Relaxed structures from a DFT study of these cases:
- bulk tetragonal (P4mm) KNbO3; stress-free
- bulk cubic perovskite LaNiO3; stress-free
- a shorted capacitor of tetragonal (P4mm) KNbO3 (001) between LaO-ended LaNiO3(001) electrodes; 17 cation planes thick, ending in NbO2, cubic perovskite LaNiO3 strained to fit the film, abrupt single-domain model

They can include metastable forms, forms that only their symmetry keeps from distorting, and reference structures, such as a clean host or a free molecule. Many lattices were held, and may come from another functional. Learned potentials proposed many of the starting structures, and made any amorphous part.

A periodic stack of film and electrode (8 K, 4 La, 9 Nb, 3 Ni and 36 O atoms), relaxed in r2SCAN+rVV10 with its third lattice vector free:
60
Lattice="3.9696 0 0 0 3.9696 0 0 0 47.3805" pbc="T T T"
K 0 0 0.021
O 1.985 0 1.947
O 0 1.985 1.947
Nb 1.985 1.985 2.085
K 0 0 4.044
O 1.985 1.985 3.963
O 1.985 0 5.994
O 0 1.985 5.994
Nb 1.985 1.985 6.124
O 1.985 1.985 8.007
K 0 0 8.081
O 1.985 0 10.037
O 0 1.985 10.037
Nb 1.985 1.985 10.151
O 1.985 1.985 12.049
K 0 0 12.112
O 1.985 0 14.075
O 0 1.985 14.075
Nb 1.985 1.985 14.156
K 0 0 16.124
O 1.985 1.985 16.086
O 1.985 0 18.106
O 0 1.985 18.106
Nb 1.985 1.985 18.128
K 0 0 20.118
O 1.985 1.985 20.122
O 1.985 0 22.135
O 0 1.985 22.135
Nb 1.985 1.985 22.088
K 0 0 24.112
O 1.985 1.985 24.16
Nb 1.985 1.985 26.074
O 1.985 0 26.174
O 0 1.985 26.174
K 0 0 28.109
O 1.985 1.985 28.198
Nb 1.985 1.985 30.107
O 1.985 0 30.28
O 0 1.985 30.28
O 1.985 1.985 32.098
La 0 0 32.355
O 1.985 0 33.951
O 0 1.985 33.951
Ni 1.985 1.985 33.995
O 1.985 1.985 35.849
La 0 0 35.953
O 1.985 0 37.741
O 0 1.985 37.741
Ni 1.985 1.985 37.74
La 0 0 39.535
O 1.985 1.985 39.636
O 1.985 0 41.534
O 0 1.985 41.534
Ni 1.985 1.985 41.492
La 0 0 43.137
O 1.985 1.985 43.392
O 1.985 0 45.215
O 0 1.985 45.215
Nb 1.985 1.985 45.401
O 1.985 1.985 47.296
